Relaxed surfaces of MgLiSiS (R-3m)

Miller indices refer to the conventional cell with roughly a = 4.0 Å, c = 33.3 Å. A slab's termination, or an adsorbate's site, needn't be the most stable one. Unless it was free, the lattice is the bulk crystal's, which may come from another functional.

A (0001) slab (2 Li, 2 Mg, 2 S and 2 Si atoms), relaxed in r2SCAN:
8
Lattice="3.8666 0 0 -1.9333 3.3486 0 0 0 24.8221" pbc="T T F"
Li 0 0 7.242
S 0 2.232 8.038
Mg 1.933 1.116 9.463
Si 1.933 1.116 12.025
Si 0 0 12.797
Mg 0 0 15.36
S 0 2.232 16.784
Li 1.933 1.116 17.581
